Relaxed crystal structures

Pd3In (P63/mmc), relaxed in r2SCAN:
{"group": "P6_3/mmc", "cell": {"a": 5.691, "c": 4.567}, "sites": [["In", "2c", "1/3", "2/3", 0.25], ["Pd", "6h", 0.8344, 0.6688, 0.25]]}

Pd3In (Pmmn), relaxed in LDA:
{"group": "Pmmn", "origin": 2, "cell": {"a": 5.714, "b": 4.539, "c": 4.688}, "sites": [["In", "2a", 0.25, 0.25, 0.6789], ["Pd", "2b", 0.25, 0.75, 0.3141], ["Pd", "4f", 0.0013, 0.25, 0.1794]]}

Pd3In (Pmma), relaxed in LDA:
{"group": "Pmma", "cell": {"a": 9.065, "b": 5.704, "c": 4.701}, "sites": [["In", "2a", 0, 0, 0], ["In", "2f", 0.25, 0.5, 0.3643], ["Pd", "2b", 0, 0.5, 0], ["Pd", "4h", 0, 0.2492, 0.5], ["Pd", "2e", 0.25, 0, 0.3699], ["Pd", "4k", 0.25, 0.2509, 0.8632]]}

Pt3In (I4/mmm), relaxed in r2SCAN:
{"group": "I4/mmm", "cell": {"a": 4.084, "c": 7.819}, "sites": [["In", "2a", 0, 0, 0], ["Pt", "2b", 0, 0, 0.5], ["Pt", "4d", 0, 0.5, 0.25]]}

Mg3In (Cmmm), relaxed in r2SCAN:
{"group": "Cmmm", "cell": {"a": 8.854, "b": 6.259, "c": 3.271}, "sites": [["In", "2a", 0, 0, 0], ["Mg", "2b", 0.5, 0, 0], ["Mg", "4f", 0.25, 0.25, 0.5]]}

Li3In (P4/mmm), relaxed in r2SCAN:
{"group": "P4/mmm", "cell": {"a": 4.741, "c": 3.315}, "sites": [["Li", "1a", 0, 0, 0], ["Li", "2e", 0, 0.5, 0.5], ["In", "1c", 0.5, 0.5, 0]]}

Li3In (P4/mmm), relaxed in LDA:
{"group": "P4/mmm", "cell": {"a": 4.624, "c": 3.194}, "sites": [["Li", "1a", 0, 0, 0], ["Li", "2e", 0, 0.5, 0.5], ["In", "1c", 0.5, 0.5, 0]]}

Pd3In (P4/mmm), relaxed in LDA:
{"group": "P4/mmm", "cell": {"a": 4.023, "c": 11.259}, "sites": [["In", "1c", 0.5, 0.5, 0], ["In", "2g", 0, 0, 0.3329], ["Pd", "1a", 0, 0, 0], ["Pd", "2h", 0.5, 0.5, 0.3321], ["Pd", "4i", 0, 0.5, 0.1655], ["Pd", "2e", 0, 0.5, 0.5]]}
